Relaxed point defects in Si2CN4 (Aea2)

Each is one defect in a periodic cell, named by the atoms that it adds and removes. Nearby atoms may have rearranged, and its site needn't be the most stable one. Unless it was free, the lattice is the bulk crystal's, which may come from another functional.

N in place of one Si atom (C12N49Si23, charge -1), loosely relaxed in r2SCAN:
84
Lattice="10.9378 0 0 5.4689 -6.9626 -7.2748 5.4689 6.9626 -7.2748" pbc="T T T"
C 16.448 -0.031 -14.317
C 11.252 -0.06 -13.634
N 11.72 0.897 -13.083
C 13.911 -0.078 -11.905
C 19.129 0.026 -11.852
N 14.007 1.136 -11.938
N 18.934 1.217 -11.87
N 13.832 -1.275 -11.799
N 19.315 -1.166 -11.767
Si 14.128 4.1 -9.821
Si 8.769 4.205 -9.764
Si 13.144 -4.192 -9.715
Si 10.414 -2.863 -9.715
Si 15.841 -2.727 -9.686
Si 11.462 2.761 -9.714
Si 16.898 2.94 -9.713
Si 7.613 -4.101 -9.626
N 16.064 -1.053 -9.581
N 10.843 -1.251 -9.458
C 16.325 0.124 -9.512
C 10.953 -0.051 -9.446
N 11.069 1.147 -9.359
N 16.58 1.298 -9.396
N 11.618 -3.849 -8.971
N 8.902 -3.188 -8.965
N 14.333 -3.161 -8.978
N 12.973 3.129 -8.96
N 7.5 3.307 -8.992
N 10.253 3.771 -8.978
N 15.67 3.912 -8.972
N 17.125 -3.507 -8.801
N 6.031 -3.94 -7.375
Si 11.459 -4.16 -7.286
Si 8.664 -2.795 -7.306
Si 14.254 -2.824 -7.303
Si 13.158 2.824 -7.278
Si 7.635 2.883 -7.324
Si 10.42 4.112 -7.289
Si 15.848 4.328 -7.273
N 8.394 -1.138 -7.115
C 8.168 0.046 -7.134
N 7.948 1.232 -7.11
N 11.159 -5.803 -7.01
N 13.9 -1.19 -6.98
C 13.742 0.008 -7.012
N 13.587 1.206 -6.985
N 10.805 5.737 -7.016
N 5.244 5.942 -6.948
N 7.31 -3.72 -6.674
N 12.99 -3.758 -6.551
N 10.171 -3.245 -6.563
N 15.865 -3.088 -6.647
N 6.134 3.268 -6.564
N 11.626 3.141 -6.517
N 8.902 3.762 -6.533
N 14.328 3.853 -6.523
Si 7.379 -4.621 -5.13
Si 13.117 -4.103 -4.866
Si 5.024 -2.867 -4.912
Si 10.255 -2.882 -4.874
Si 5.976 2.802 -4.911
Si 11.474 2.772 -4.833
Si 8.739 4.074 -4.846
Si 14.183 4.166 -4.828
N 10.6 -1.211 -4.675
C 5.515 -0.048 -4.674
C 10.877 -0.041 -4.658
N 5.583 1.159 -4.731
N 5.441 -1.249 -4.563
N 11.155 1.137 -4.596
N 8.758 -3.278 -4.193
N 3.445 -3.139 -4.177
N 6.107 -3.946 -4.128
N 11.597 -3.723 -4.129
N 7.5 3.109 -4.128
N 4.768 3.748 -4.113
N 10.252 3.731 -4.07
N 12.956 3.194 -4.048
N 8.172 -1.24 -2.287
N 3.024 -1.101 -2.254
C 8.144 -0.039 -2.247
C 2.681 0.054 -2.176
N 8.104 1.169 -2.152
N 2.342 1.207 -2.051

N in place of one Si atom (C12N49Si23, charge -3), loosely relaxed in r2SCAN:
84
Lattice="10.9378 0 0 5.4689 -6.9626 -7.2748 5.4689 6.9626 -7.2748" pbc="T T T"
C 16.411 0.003 -14.349
C 10.606 -0.097 -13.736
N 10.533 0.88 -13.069
N 13.383 1.209 -12.056
C 13.662 0.042 -11.978
N 19.299 -1.235 -11.874
N 13.975 -1.121 -11.83
C 19.064 -0.055 -11.842
N 18.743 1.106 -11.726
Si 11.452 2.869 -9.774
Si 14.168 4.111 -9.782
Si 13.181 -4.134 -9.703
Si 10.474 -2.795 -9.748
Si 16.9 2.791 -9.688
Si 8.705 4.125 -9.68
N 10.929 -1.176 -9.583
C 11.009 0.026 -9.606
N 11.098 1.227 -9.552
Si 7.775 -4.253 -9.539
Si 15.927 -2.903 -9.546
N 16.294 -1.234 -9.371
C 16.406 -0.038 -9.403
N 16.51 1.171 -9.387
N 17.165 -3.889 -8.985
N 11.66 -3.784 -8.961
N 8.982 -3.085 -8.99
N 12.953 3.187 -8.969
N 15.666 3.765 -8.986
N 14.354 -3.184 -8.918
N 7.484 3.16 -8.933
N 10.231 3.762 -8.93
N 7.069 -4.584 -7.807
Si 11.506 -4.14 -7.28
Si 8.838 -2.725 -7.33
N 13.285 -1.229 -7.266
Si 13.13 2.807 -7.283
Si 7.658 2.885 -7.251
Si 10.422 4.134 -7.26
Si 15.846 4.249 -7.307
Si 14.168 -2.741 -7.238
C 13.394 -0.031 -7.18
N 16.165 5.846 -7.22
N 13.485 1.174 -7.056
N 11.036 -5.757 -7.048
N 8.575 -1.085 -7.01
C 8.302 0.088 -7.017
N 8.053 1.265 -6.96
N 10.845 5.764 -7.047
N 7.57 -3.7 -6.729
N 13.012 -3.859 -6.511
N 10.332 -3.123 -6.547
N 15.605 -2.643 -6.492
N 6.147 3.238 -6.541
N 11.627 3.173 -6.488
N 14.355 3.746 -6.535
N 8.906 3.831 -6.494
Si 7.529 -4.113 -5.045
Si 10.39 -2.845 -4.853
Si 4.843 -2.694 -4.882
Si 6.038 2.835 -4.881
Si 13.131 -4.208 -4.831
Si 11.533 2.813 -4.776
Si 14.208 4.089 -4.847
Si 8.806 4.19 -4.797
N 5.772 1.187 -4.662
C 10.924 -0.024 -4.586
N 11.116 1.164 -4.621
N 10.716 -1.213 -4.506
C 5.437 0.041 -4.46
N 6.129 -3.649 -4.15
N 8.835 -3.234 -4.198
N 5.124 -1.097 -4.208
N 11.598 -3.808 -4.092
N 3.388 -3.243 -4.053
N 13.053 3.117 -4.061
N 7.542 3.237 -4.102
N 4.817 3.77 -4.129
N 10.294 3.76 -4.019
N 3.035 1.145 -2.504
N 8.276 -1.219 -2.32
C 2.932 -0.037 -2.291
C 8.178 -0.018 -2.289
N 8.051 1.18 -2.226
N 2.846 -1.23 -2.069

N in place of one Si atom (C12N49Si23, charge -5), loosely relaxed in r2SCAN:
84
Lattice="10.9378 0 0 5.4689 -6.9626 -7.2748 5.4689 6.9626 -7.2748" pbc="T T T"
C 16.393 0.038 -14.326
C 10.732 -0.098 -13.677
N 10.518 0.888 -13.055
N 13.683 -1.184 -11.939
N 19.338 -1.175 -11.81
C 13.578 0.019 -11.825
C 19.088 0.003 -11.842
N 18.737 1.157 -11.782
N 13.476 1.205 -11.636
Si 7.654 -4.349 -9.791
Si 13.181 -4.103 -9.669
Si 10.383 -2.816 -9.675
Si 15.897 -2.812 -9.672
Si 16.951 2.843 -9.689
Si 11.524 2.864 -9.684
Si 14.257 4.155 -9.674
Si 8.762 4.088 -9.642
C 10.95 0.027 -9.464
N 10.706 -1.153 -9.443
N 16.226 -1.157 -9.362
C 16.368 0.032 -9.434
N 11.188 1.212 -9.413
N 16.489 1.236 -9.447
N 17.127 -3.797 -9.143
N 8.896 -3.248 -8.98
N 11.661 -3.73 -8.935
N 14.372 -3.14 -8.925
N 7.541 3.097 -8.923
N 13.019 3.236 -8.896
N 10.278 3.757 -8.883
N 15.777 3.83 -8.928
Si 11.521 -4.089 -7.254
Si 8.706 -2.96 -7.287
N 13.399 -1.124 -7.307
Si 15.971 4.265 -7.257
Si 14.226 -2.677 -7.237
C 13.503 0.072 -7.16
Si 7.693 2.766 -7.24
Si 13.161 2.909 -7.192
Si 10.454 4.123 -7.2
N 8.397 -1.248 -7.093
C 8.209 -0.065 -7.061
N 5.525 5.821 -7.08
N 11.158 -5.74 -7.015
N 8.02 1.134 -6.978
N 13.604 1.27 -6.987
N 10.686 5.818 -7.038
N 7.659 -3.916 -6.496
N 13.039 -3.761 -6.499
N 10.318 -3.119 -6.534
N 6.183 3.151 -6.513
N 8.908 3.755 -6.51
N 14.434 3.885 -6.545
N 15.642 -2.603 -6.437
N 11.693 3.285 -6.413
N 10.929 1.128 -5.241
Si 7.649 -4.136 -4.893
C 10.829 -0.015 -4.866
Si 14.281 4.17 -4.862
Si 13.168 -4.14 -4.828
Si 10.399 -2.807 -4.844
Si 4.938 -2.73 -4.832
Si 6.043 2.83 -4.832
Si 8.755 4.181 -4.844
N 5.659 1.208 -4.569
Si 11.487 2.679 -4.575
N 10.719 -1.178 -4.527
C 5.444 0.031 -4.379
N 13.176 3.097 -4.209
N 6.192 -3.676 -4.056
N 11.652 -3.733 -4.082
N 8.92 -3.206 -4.053
N 5.229 -1.132 -4.135
N 7.568 3.164 -4.085
N 4.872 3.85 -4.101
N 10.264 3.932 -4.119
N 3.461 -3.259 -4.021
N 11.454 1.919 -2.896
N 8.425 -1.163 -2.152
C 8.225 0.025 -2.163
N 3.062 1.126 -2.174
N 2.838 -1.281 -2.069
C 2.935 -0.072 -2.147
N 7.969 1.203 -2.124

N in place of one Si atom (C12N49Si23, charge +2, atomic moments summing to 0.7 μB), loosely relaxed in r2SCAN:
84
Lattice="10.9378 0 0 5.4689 -6.9626 -7.2748 5.4689 6.9626 -7.2748" pbc="T T T"
C 16.484 -0.045 -14.272
C 10.822 -0.077 -13.983
N 13.501 1.164 -12.38
C 13.685 -0.005 -12.117
N 19.291 -1.203 -11.871
C 19.137 -0.004 -11.868
N 13.867 -1.166 -11.843
N 18.98 1.192 -11.806
Si 13.147 -4.225 -9.727
Si 10.457 -2.867 -9.72
Si 15.803 -2.706 -9.688
Si 11.438 2.749 -9.691
Si 16.949 2.886 -9.725
Si 14.13 4.063 -9.74
Si 8.779 4.212 -9.749
Si 7.669 -4.145 -9.587
C 10.945 -0.064 -9.459
C 16.421 0.069 -9.452
N 10.877 -1.268 -9.402
N 16.164 -1.114 -9.401
N 11.016 1.138 -9.448
N 16.674 1.238 -9.434
N 11.632 -3.884 -8.962
N 8.927 -3.187 -8.959
N 14.341 -3.205 -8.966
N 7.509 3.32 -8.983
N 15.652 3.744 -8.976
N 10.254 3.774 -8.962
N 12.955 3.074 -8.943
N 17.119 -3.507 -8.659
Si 11.501 -4.208 -7.277
N 6.143 -3.422 -7.318
Si 14.227 -2.849 -7.314
Si 8.811 -2.708 -7.336
Si 13.105 2.737 -7.26
Si 7.678 2.907 -7.317
Si 10.429 4.12 -7.274
Si 15.791 4.089 -7.295
N 8.484 -1.103 -7.06
C 8.254 0.086 -7.111
N 8.024 1.26 -7.118
N 16.18 5.734 -7.106
C 13.756 -0.067 -6.98
N 13.457 1.094 -6.995
N 10.856 5.726 -7.005
N 11.181 -5.814 -6.922
N 14.071 -1.238 -6.908
N 7.321 -3.541 -6.653
N 5.018 -3.159 -6.646
N 6.151 3.221 -6.558
N 13.046 -3.811 -6.537
N 10.225 -3.255 -6.541
N 11.604 3.111 -6.49
N 14.318 3.693 -6.481
N 8.898 3.826 -6.516
N 5.483 -5.889 -6.357
Si 7.586 -4.189 -4.949
Si 10.363 -2.853 -4.866
Si 6 2.819 -4.885
Si 13.164 -4.152 -4.847
Si 5.026 -2.818 -4.836
Si 11.447 2.769 -4.804
Si 8.737 4.149 -4.836
Si 14.166 4.12 -4.802
N 5.522 -1.232 -4.681
C 5.57 -0.022 -4.694
N 5.635 1.177 -4.668
N 10.63 -1.208 -4.616
C 10.856 -0.025 -4.582
N 11.071 1.16 -4.49
N 8.836 -3.292 -4.158
N 3.47 -3.139 -4.174
N 6.146 -3.861 -4.101
N 11.64 -3.745 -4.126
N 7.506 3.177 -4.112
N 4.772 3.748 -4.11
N 10.255 3.777 -4.052
N 12.926 3.174 -3.982
N 3.021 -1.087 -2.271
C 8.187 -0.071 -2.257
N 8.238 -1.275 -2.247
N 8.136 1.137 -2.212
C 2.65 0.047 -2.129
N 2.274 1.19 -1.939

N in place of one Si atom (C12N49Si23, charge -2, atomic moments summing to 0.7 μB), relaxed in r2SCAN:
84
Lattice="10.9378 0 0 5.4689 -6.9626 -7.2748 5.4689 6.9626 -7.2748" pbc="T T T"
C 16.432 -0.012 -14.383
C 11.049 -0.17 -13.635
N 11.182 0.853 -13
N 14.014 -1.161 -11.883
N 19.304 -1.136 -11.881
C 13.793 0.024 -11.932
C 19.136 0.063 -11.921
N 13.604 1.232 -11.935
N 18.962 1.252 -11.907
Si 7.791 -4.208 -9.784
Si 11.522 2.884 -9.794
Si 13.181 -4.089 -9.672
Si 15.938 -2.883 -9.652
Si 10.417 -2.764 -9.689
Si 16.902 2.791 -9.701
Si 14.254 4.268 -9.743
Si 8.695 4.097 -9.644
N 16.379 -1.252 -9.488
C 16.438 -0.048 -9.483
C 10.967 0.054 -9.501
N 11.274 1.219 -9.498
N 10.656 -1.112 -9.447
N 16.505 1.158 -9.437
N 17.231 -3.862 -9.012
N 8.927 -3.223 -8.967
N 12.991 3.306 -8.999
N 10.247 3.744 -8.966
N 11.657 -3.7 -8.947
N 14.423 -3.178 -8.917
N 7.506 3.067 -8.926
N 15.742 3.786 -8.92
N 6.161 -4.357 -7.706
N 13.362 -1.093 -7.498
Si 11.461 -4.116 -7.28
Si 8.62 -2.983 -7.276
Si 14.16 -2.626 -7.268
C 13.474 0.09 -7.301
Si 13.17 2.899 -7.337
Si 10.408 4.122 -7.298
Si 15.918 4.153 -7.267
Si 7.674 2.71 -7.248
N 11.238 -5.801 -7.132
N 13.58 1.281 -7.077
N 8.183 -1.352 -7.005
C 8.096 -0.148 -7.014
N 8.013 1.064 -6.977
N 5.397 5.78 -7
N 10.694 5.774 -7.037
N 7.29 -4.088 -6.866
N 12.944 -3.672 -6.515
N 10.133 -3.316 -6.519
N 6.17 3.136 -6.502
N 11.659 3.214 -6.541
N 8.912 3.703 -6.516
N 14.384 3.846 -6.539
N 15.566 -2.512 -6.442
Si 6.819 -4.842 -5.334
N 11.094 -1.221 -4.985
Si 13.109 -4.057 -4.85
Si 10.348 -2.789 -4.859
Si 11.519 2.798 -4.872
Si 14.231 4.205 -4.873
Si 4.84 -2.622 -4.832
C 11.135 -0.033 -4.817
Si 6.022 2.84 -4.814
Si 8.8 4.13 -4.842
N 11.196 1.166 -4.616
N 5.672 1.224 -4.5
C 5.478 0.044 -4.316
N 6.022 -3.796 -4.219
N 11.581 -3.791 -4.094
N 8.902 -2.804 -4.095
N 5.285 -1.124 -4.065
N 7.534 3.249 -4.077
N 13.04 3.193 -4.149
N 10.297 3.731 -4.078
N 4.808 3.851 -4.104
N 3.344 -3.104 -4.043
N 2.747 1.123 -2.343
C 2.766 -0.073 -2.176
N 8.027 1.237 -2.204
C 8.259 0.061 -2.059
N 2.793 -1.263 -1.957
N 8.484 -1.105 -1.857

N in place of one Si atom (C12N49Si23, charge -4, atomic moments summing to 0.7 μB), loosely relaxed in r2SCAN:
84
Lattice="10.9378 0 0 5.4689 -6.9626 -7.2748 5.4689 6.9626 -7.2748" pbc="T T T"
C 16.391 0.04 -14.324
C 10.713 -0.1 -13.689
N 10.509 0.881 -13.055
N 13.741 -1.176 -11.907
N 19.291 -1.203 -11.797
C 13.602 0.028 -11.826
C 19.065 -0.018 -11.835
N 18.735 1.141 -11.779
N 13.474 1.212 -11.665
Si 7.764 -4.353 -9.742
Si 13.166 -4.098 -9.673
Si 10.392 -2.8 -9.68
Si 15.858 -2.781 -9.668
Si 16.946 2.839 -9.687
Si 11.517 2.867 -9.699
Si 8.762 4.079 -9.654
Si 14.244 4.157 -9.684
N 10.719 -1.149 -9.451
C 10.955 0.034 -9.472
N 16.341 -1.19 -9.356
C 16.429 0.011 -9.428
N 11.189 1.217 -9.419
N 16.514 1.212 -9.443
N 17.093 -3.897 -9.193
N 8.895 -3.212 -8.968
N 11.649 -3.737 -8.934
N 14.356 -3.121 -8.923
N 7.533 3.11 -8.923
N 13.005 3.244 -8.902
N 10.273 3.757 -8.886
N 15.759 3.813 -8.932
Si 8.711 -2.93 -7.264
N 13.39 -1.129 -7.282
Si 15.955 4.265 -7.262
Si 11.517 -4.092 -7.25
Si 14.214 -2.677 -7.223
Si 7.681 2.778 -7.24
Si 13.16 2.906 -7.21
Si 10.44 4.136 -7.21
N 8.415 -1.227 -7.075
C 13.484 0.069 -7.147
N 5.493 5.83 -7.118
N 11.156 -5.74 -7.01
C 8.216 -0.046 -7.049
N 8.019 1.151 -6.973
N 13.573 1.269 -6.982
N 10.684 5.819 -7.039
N 7.643 -3.903 -6.52
N 13.036 -3.771 -6.5
N 10.32 -3.112 -6.533
N 15.652 -2.635 -6.462
N 6.173 3.164 -6.511
N 8.903 3.761 -6.508
N 14.421 3.87 -6.535
N 11.688 3.292 -6.416
N 10.913 1.143 -5.194
Si 7.641 -4.129 -4.911
C 10.829 -0.013 -4.853
Si 14.255 4.154 -4.857
Si 13.164 -4.157 -4.83
Si 10.4 -2.812 -4.842
Si 4.934 -2.737 -4.849
Si 6.029 2.827 -4.834
Si 8.744 4.181 -4.844
Si 11.473 2.713 -4.664
N 5.659 1.206 -4.565
N 10.736 -1.176 -4.523
C 5.435 0.027 -4.395
N 5.209 -1.135 -4.165
N 13.14 3.077 -4.169
N 6.189 -3.673 -4.068
N 11.647 -3.741 -4.079
N 8.913 -3.198 -4.065
N 7.551 3.178 -4.086
N 4.843 3.834 -4.097
N 10.253 3.883 -4.096
N 3.455 -3.265 -4.033
N 11.543 1.977 -2.823
N 8.413 -1.157 -2.167
C 8.236 0.034 -2.172
N 2.849 -1.276 -2.09
C 2.973 -0.074 -2.134
N 3.126 1.127 -2.126
N 8.03 1.223 -2.13

N in place of one C atom (C11N49Si24, charge +1), loosely relaxed in r2SCAN:
84
Lattice="10.9378 0 0 5.4689 -6.9626 -7.2748 5.4689 6.9626 -7.2748" pbc="T T T"
N 10.939 -0.001 -14.346
C 16.407 0.001 -14.305
N 13.809 -1.207 -11.867
N 19.311 -1.184 -11.867
C 13.664 -0.011 -11.894
C 19.148 0.01 -11.894
N 13.5 1.184 -11.876
N 19.003 1.206 -11.874
Si 7.683 -4.152 -9.707
Si 13.143 -4.14 -9.699
Si 10.411 -2.816 -9.696
Si 15.869 -2.805 -9.713
Si 11.467 2.817 -9.695
Si 16.944 2.81 -9.711
Si 8.734 4.14 -9.699
Si 14.193 4.152 -9.707
C 16.405 0.003 -9.453
N 10.779 -1.194 -9.423
N 16.271 -1.195 -9.423
C 10.94 0.001 -9.449
N 11.1 1.195 -9.416
N 16.538 1.201 -9.417
N 11.624 -3.797 -8.955
N 17.089 -3.795 -8.96
N 8.887 -3.172 -8.956
N 14.359 -3.16 -8.956
N 7.517 3.161 -8.955
N 12.99 3.172 -8.953
N 10.253 3.798 -8.955
N 15.726 3.803 -8.958
Si 6.024 -4.053 -7.292
Si 11.463 -4.145 -7.277
Si 8.741 -2.813 -7.281
Si 14.192 -2.815 -7.28
Si 7.684 2.813 -7.279
Si 13.135 2.812 -7.278
Si 10.414 4.146 -7.277
Si 15.855 4.054 -7.289
N 5.65 -5.816 -7.042
N 11.093 -5.767 -6.996
N 8.308 -1.209 -6.994
N 13.884 -1.184 -6.99
C 8.157 -0.012 -7.027
C 13.72 0.01 -7.026
N 7.993 1.182 -6.997
N 13.566 1.206 -6.998
N 5.292 5.814 -7.021
N 10.783 5.768 -7.001
N 7.52 -3.805 -6.53
N 12.981 -3.784 -6.532
N 10.247 -3.167 -6.53
N 15.71 -3.212 -6.521
N 6.166 3.208 -6.519
N 11.628 3.168 -6.529
N 8.895 3.785 -6.532
N 14.356 3.807 -6.53
Si 13.142 -4.132 -4.856
Si 10.412 -2.815 -4.855
Si 11.464 2.815 -4.853
Si 8.733 4.133 -4.855
Si 7.678 -4.149 -4.839
Si 4.94 -2.824 -4.84
Si 5.997 2.821 -4.838
Si 14.197 4.149 -4.839
C 5.47 -0.002 -4.652
N 5.329 -1.199 -4.63
N 10.781 -1.194 -4.577
C 10.936 0.001 -4.608
N 5.61 1.196 -4.621
N 11.09 1.196 -4.57
N 6.156 -3.802 -4.103
N 11.625 -3.793 -4.106
N 3.421 -3.163 -4.103
N 8.89 -3.165 -4.106
N 7.517 3.163 -4.102
N 12.987 3.165 -4.106
N 4.782 3.803 -4.104
N 10.251 3.796 -4.107
C 2.717 -0.009 -2.177
C 8.223 0.008 -2.176
N 2.867 -1.204 -2.141
N 8.392 -1.186 -2.127
N 2.545 1.185 -2.134
N 8.072 1.203 -2.145

Si in place of one N atom (C12N47Si25, charge +1), loosely relaxed in r2SCAN:
84
Lattice="10.9378 0 0 5.4689 -6.9626 -7.2748 5.4689 6.9626 -7.2748" pbc="T T T"
C 16.418 0.023 -14.329
C 11.311 -0.386 -14.066
Si 11.118 1.061 -12.992
N 12.927 1.146 -12.241
C 13.508 0.047 -12.051
N 19.29 -1.226 -11.901
N 13.946 -1.041 -11.864
C 19.07 -0.042 -11.885
N 18.847 1.14 -11.816
Si 7.693 -4.161 -9.678
Si 13.151 -4.152 -9.717
Si 15.895 -2.87 -9.673
Si 10.426 -2.804 -9.728
Si 16.956 2.747 -9.734
Si 11.422 2.866 -9.729
Si 8.696 4.148 -9.718
Si 14.196 4.091 -9.71
C 10.936 0.024 -9.553
N 11.046 1.227 -9.581
N 10.842 -1.177 -9.496
C 16.483 -0.078 -9.456
N 16.666 1.111 -9.481
N 16.302 -1.266 -9.371
N 11.631 -3.795 -8.971
N 14.367 -3.205 -8.952
N 8.9 -3.129 -8.977
N 12.936 3.181 -8.965
N 15.672 3.608 -8.974
N 10.214 3.811 -8.955
N 17.088 -3.879 -8.919
N 7.498 3.177 -8.95
Si 11.468 -4.144 -7.291
Si 14.163 -2.799 -7.293
Si 8.8 -2.711 -7.316
Si 13.093 2.798 -7.292
Si 7.712 2.859 -7.275
Si 15.853 3.922 -7.324
Si 10.415 4.186 -7.285
N 5.508 5.557 -7.275
Si 6.01 -4.06 -7.201
N 13.614 -1.221 -7.063
N 8.486 -1.082 -7.085
C 13.567 -0.017 -7.082
C 8.357 0.11 -7.053
N 10.986 -5.736 -6.993
N 13.509 1.187 -7.046
N 8.257 1.308 -6.956
N 10.905 5.78 -7.047
N 15.708 -3.008 -6.555
N 13.007 -3.853 -6.549
N 7.539 -3.583 -6.544
N 10.29 -3.122 -6.546
N 6.167 3.089 -6.527
N 11.593 3.164 -6.527
N 14.347 3.746 -6.543
N 8.869 3.928 -6.535
Si 13.128 -4.189 -4.866
Si 7.631 -4.011 -4.907
Si 10.42 -2.824 -4.857
Si 4.862 -2.711 -4.861
Si 14.198 4.115 -4.857
Si 6.039 2.829 -4.833
Si 11.47 2.801 -4.845
Si 8.781 4.197 -4.845
C 10.894 -0.008 -4.577
N 11.1 1.179 -4.569
N 10.673 -1.193 -4.519
N 5.077 -1.087 -4.507
C 5.442 0.06 -4.529
N 5.803 1.206 -4.478
N 11.627 -3.791 -4.116
N 6.146 -3.633 -4.122
N 8.92 -3.295 -4.099
N 3.4 -3.218 -4.111
N 12.989 3.146 -4.091
N 7.532 3.293 -4.1
N 4.791 3.783 -4.13
N 10.269 3.802 -4.094
C 8.244 -0.026 -2.265
N 8.068 1.168 -2.261
N 2.814 -1.199 -2.207
N 8.431 -1.221 -2.22
C 2.747 0.004 -2.189
N 2.684 1.206 -2.102

Si in place of one N atom (C12N47Si25, charge +3), loosely relaxed in r2SCAN:
84
Lattice="10.9378 0 0 5.4689 -6.9626 -7.2748 5.4689 6.9626 -7.2748" pbc="T T T"
C 16.513 -0.062 -14.269
C 10.765 -0.286 -13.579
Si 10.888 1.449 -12.759
N 12.684 1.052 -12.189
N 19.979 1.33 -12.173
C 13.282 -0.069 -12.088
N 13.798 -1.123 -11.956
C 19.614 0.103 -12.048
N 19.369 -1.049 -11.936
N 17.186 2.984 -11.427
Si 13.125 -4.194 -9.737
Si 7.659 -4.113 -9.675
Si 15.842 -2.883 -9.731
Si 10.412 -2.83 -9.696
Si 16.992 2.713 -9.721
Si 11.386 2.8 -9.721
Si 14.201 4.068 -9.745
Si 8.7 4.23 -9.668
N 10.981 1.177 -9.579
N 16.211 -1.256 -9.533
C 16.44 -0.076 -9.483
C 10.933 -0.03 -9.478
N 10.884 -1.227 -9.392
N 16.674 1.104 -9.384
N 11.603 -3.867 -8.982
N 14.333 -3.214 -8.981
N 8.872 -3.104 -8.963
N 7.531 3.166 -8.973
N 12.925 3.151 -9.019
N 15.719 3.689 -8.998
N 10.232 3.814 -8.977
N 17.048 -3.832 -8.908
Si 14.128 -2.711 -7.357
Si 11.506 -4.213 -7.297
Si 8.814 -2.743 -7.286
Si 7.667 2.82 -7.293
Si 13.092 2.804 -7.321
Si 15.811 3.997 -7.336
Si 10.407 4.129 -7.283
Si 5.951 -3.911 -7.203
N 13.521 -1.16 -7.181
C 13.585 0.042 -7.142
N 13.644 1.244 -7.052
C 8.282 0.046 -6.985
N 7.994 1.215 -6.957
N 16.159 5.749 -7.001
N 11.253 -5.839 -6.946
N 8.578 -1.121 -6.943
N 10.861 5.711 -6.948
N 13.034 -3.791 -6.564
N 15.679 -2.832 -6.561
N 11.58 3.081 -6.555
N 8.867 3.817 -6.555
N 14.293 3.833 -6.561
N 7.522 -3.638 -6.545
N 10.284 -3.26 -6.542
N 6.14 3.213 -6.544
Si 7.634 -4.122 -4.929
Si 13.276 -4.054 -4.908
Si 10.472 -2.947 -4.87
Si 4.887 -2.565 -4.859
Si 11.452 2.717 -4.87
Si 5.965 2.884 -4.863
Si 8.735 4.1 -4.882
Si 14.157 4.144 -4.864
C 10.999 -0.133 -4.578
N 11.196 1.062 -4.588
N 5.548 1.276 -4.579
N 10.811 -1.331 -4.507
C 5.544 0.083 -4.508
N 5.556 -1.128 -4.367
N 5.979 -3.883 -4.255
N 8.93 -3.41 -4.114
N 3.391 -2.973 -4.109
N 7.471 3.24 -4.119
N 12.931 3.24 -4.088
N 10.216 3.698 -4.129
N 4.748 3.872 -4.128
N 8.425 -1.254 -2.301
C 8.233 -0.06 -2.329
N 8.055 1.133 -2.311
N 2.643 1.249 -2.168
C 2.738 0.05 -2.123
N 2.836 -1.148 -2.002

Si in place of one N atom (C12N47Si25, charge +5), loosely relaxed in r2SCAN:
84
Lattice="10.9378 0 0 5.4689 -6.9626 -7.2748 5.4689 6.9626 -7.2748" pbc="T T T"
C 16.492 -0.088 -14.276
C 10.747 -0.184 -13.191
C 13.389 -0.055 -12.084
N 12.779 1.069 -12.116
N 13.84 -1.137 -12.003
C 19.469 0.106 -11.9
N 19.843 1.338 -11.928
N 19.315 -1.065 -11.843
Si 10.866 1.266 -11.824
N 10.991 1.051 -10.054
Si 13.173 -4.218 -9.752
Si 15.812 -2.748 -9.796
Si 7.674 -4.146 -9.722
Si 10.432 -2.98 -9.694
Si 11.45 2.804 -9.678
Si 16.949 2.821 -9.701
Si 14.187 4.106 -9.734
Si 8.721 4.22 -9.664
C 10.926 -0.137 -9.592
N 16.15 -1.134 -9.514
C 16.316 0.06 -9.466
N 16.469 1.25 -9.356
N 10.849 -1.279 -9.346
N 11.649 -3.922 -8.967
N 17.097 -3.636 -8.998
N 8.916 -3.205 -8.964
N 14.34 -3.178 -9.005
N 12.981 3.057 -9.002
N 7.525 3.186 -8.982
N 10.241 3.707 -8.965
N 15.733 3.88 -8.975
Si 6.107 -3.472 -7.371
Si 14.126 -2.786 -7.357
Si 11.513 -4.261 -7.27
Si 8.868 -2.756 -7.309
Si 7.658 2.824 -7.308
Si 13.149 2.778 -7.278
Si 10.438 4.093 -7.276
Si 15.83 4.126 -7.298
N 8.464 -1.156 -7.078
C 8.208 0.026 -7.055
N 13.727 -1.199 -7.016
C 13.706 0.009 -7.036
N 7.933 1.195 -6.992
N 13.689 1.214 -6.998
N 10.914 5.676 -7.022
N 11.144 -5.853 -6.891
N 5.236 5.908 -6.69
N 7.54 -3.664 -6.557
N 11.613 3.047 -6.562
N 8.893 3.772 -6.574
N 13.043 -3.85 -6.544
N 10.315 -3.229 -6.546
N 15.683 -3.066 -6.533
N 6.153 3.28 -6.548
N 14.31 3.881 -6.55
Si 7.664 -4.153 -4.935
Si 13.239 -4.066 -4.864
Si 10.454 -2.898 -4.865
Si 4.876 -2.612 -4.857
Si 11.459 2.721 -4.873
Si 5.989 2.866 -4.885
Si 8.751 4.081 -4.915
Si 14.165 4.143 -4.851
N 5.621 -1.175 -4.55
C 10.936 -0.089 -4.552
C 5.587 0.047 -4.609
N 5.579 1.243 -4.621
N 10.726 -1.282 -4.501
N 11.139 1.102 -4.541
N 5.968 -3.951 -4.237
N 10.247 3.763 -4.163
N 11.688 -3.909 -4.132
N 8.91 -3.383 -4.111
N 3.397 -2.979 -4.107
N 7.493 3.229 -4.131
N 12.962 3.198 -4.117
N 4.774 3.861 -4.122
N 8.192 -1.281 -2.295
C 8.18 -0.07 -2.323
N 8.156 1.135 -2.303
C 2.723 0.027 -2.094
N 2.434 1.195 -2.136
N 3.006 -1.142 -1.971
